Relaxed structures: MgMoO4

In MgMoO4, one Mo atom in 4 was replaced by Zn or Ga. All runs used one cell of 24 atoms, in which the atoms and the lattice relaxed.

Zn substituting for Mo in MgMoO4 (P2/c), 1 in 4, spin-polarized, relaxed in r2SCAN:
24
Lattice="-4.6552 0.2559 -4.9824 4.6639 -0.0409 -4.9818 4.8433 -5.9133 0.1246" pbc="T T T"
Mg -0.018 -0.729 -8.755
Mo 2.624 -3.862 -8.626
O 3.674 -5.032 -7.801
O 3.326 -2.149 -7.837
O 1.477 -3.398 -7.018
O 1.086 -0.565 -6.948
Mo 2.194 -1.742 -6.223
Mg 4.839 -4.772 -6.081
O 3.581 -0.779 -5.554
O -1.05 -0.543 -5.461
O 3.535 -3.496 -5.165
O -1.11 -3.467 -5.114
O 1.359 -2.158 -4.693
O 6.044 -2.349 -4.521
O 5.951 -5.097 -4.353
O 1.312 -4.963 -4.343
Mg 0.02 -0.902 -3.737
Mo 2.629 -3.94 -3.631
O 3.679 -5.121 -2.867
O 3.393 -2.307 -2.868
O 1.42 -3.506 -2.149
O 1.025 -0.616 -2.02
Zn 2.303 -1.987 -1.276
Mg 4.869 -4.932 -1.107

Zn substituting for Mo in MgMoO4 (P2/c), 1 in 4, spin-polarized, relaxed in PBEsol:
24
Lattice="-4.6385 0.2375 -4.9668 4.6581 -0.0332 -4.9761 4.8153 -5.9043 0.1129" pbc="T T T"
O 1.502 -2.111 -9.414
Mo 2.604 -3.859 -8.677
Mg 0.046 -0.771 -8.743
O 3.306 -2.136 -7.861
O 3.662 -4.999 -7.813
O 1.478 -3.4 -7.006
O 1.095 -0.589 -6.899
Mo 2.181 -1.798 -6.181
Mg 4.778 -4.749 -6.083
O 3.621 -0.825 -5.58
O -1.03 -0.549 -5.486
O 3.474 -3.464 -5.162
O -1.093 -3.518 -5.149
O 1.348 -2.157 -4.639
O 5.91 -5.097 -4.369
O 1.284 -4.955 -4.335
Mg -0.004 -0.875 -3.742
Mo 2.573 -3.917 -3.59
O 3.656 -5.103 -2.872
O 3.379 -2.273 -2.89
O 1.423 -3.506 -2.112
O 0.97 -0.659 -1.997
Zn 2.289 -1.938 -1.262
Mg 4.862 -4.946 -1.136

Ga substituting for Mo in MgMoO4 (P2/c), 1 in 4, spin-polarized, relaxed in r2SCAN:
24
Lattice="-4.6648 0 -4.9564 4.6326 0 -4.9173 4.6487 -5.723 0.0196" pbc="T T T"
Mo 2.284 -3.922 -8.634
Mg -0.028 -0.951 -8.639
O 3.47 -5.014 -7.873
O 3.296 -2.232 -7.693
O 1.283 -3.457 -7.085
O 1.077 -0.701 -6.871
Mg 4.604 -4.726 -6.159
Mo 2.304 -1.784 -6.161
O 3.531 -0.701 -5.451
O -1.09 -0.695 -5.428
O -1.323 -3.494 -5.22
O 3.325 -3.457 -5.238
O 1.312 -2.232 -4.629
O 5.956 -2.212 -4.509
O 1.138 -5.014 -4.449
O 5.757 -5.008 -4.418
Mo 2.325 -3.922 -3.689
Mg -0.012 -1.004 -3.703
O 3.516 -5.008 -2.948
O 3.317 -2.212 -2.857
O 1.299 -3.494 -2.186
O 1.066 -0.695 -1.978
Mg 4.67 -4.726 -1.207
Ga 2.32 -2.011 -1.224

Ga substituting for Mo in MgMoO4 (P2/c), 1 in 4, spin-polarized, relaxed in PBEsol:
24
Lattice="-4.6594 0 -4.9454 4.6389 0 -4.9173 4.6491 -5.7215 0.0141" pbc="T T T"
Mo 2.319 -3.915 -8.651
Mg -0.018 -0.963 -8.63
O 3.496 -5.008 -7.874
O 3.304 -2.244 -7.7
O 1.3 -3.445 -7.078
O 1.081 -0.713 -6.853
Mo 2.312 -1.812 -6.157
Mg 4.592 -4.744 -6.138
O 3.542 -0.713 -5.461
O -1.063 -0.697 -5.418
O -1.309 -3.502 -5.226
O 3.323 -3.445 -5.236
O 1.32 -2.244 -4.614
O 5.99 -2.211 -4.494
O 1.128 -5.008 -4.44
O 5.765 -5.001 -4.417
Mo 2.305 -3.915 -3.663
Mg -0.008 -0.995 -3.699
O 3.517 -5.001 -2.952
O 3.292 -2.211 -2.875
O 1.294 -3.502 -2.171
O 1.047 -0.697 -1.979
Mg 4.691 -4.744 -1.231
Ga 2.322 -1.931 -1.226

Ga substituting for Mo in MgMoO4 (P2/c), 1 in 4, spin-polarized, relaxed in HSE06:
24
Lattice="-4.6737 0 -4.9564 4.6346 0 -4.9108 4.6541 -5.7251 0.0228" pbc="T T T"
Mo 2.275 -3.922 -8.605
Mg -0.034 -0.941 -8.634
O 3.463 -5.007 -7.869
O 3.284 -2.235 -7.674
O 1.288 -3.466 -7.076
O 1.089 -0.71 -6.86
Mg 4.621 -4.708 -6.159
Mo 2.303 -1.783 -6.156
O 3.517 -0.71 -5.451
O -1.094 -0.7 -5.431
O -1.343 -3.484 -5.196
O 3.317 -3.466 -5.235
O 1.321 -2.235 -4.637
O 5.946 -2.221 -4.492
O 1.143 -5.007 -4.442
O 5.771 -4.993 -4.396
Mo 2.331 -3.922 -3.706
Mg -0.015 -1.031 -3.7
O 3.508 -4.993 -2.959
O 3.333 -2.221 -2.863
O 1.313 -3.484 -2.204
O 1.065 -0.7 -1.969
Mg 4.658 -4.708 -1.196
Ga 2.322 -2.053 -1.222
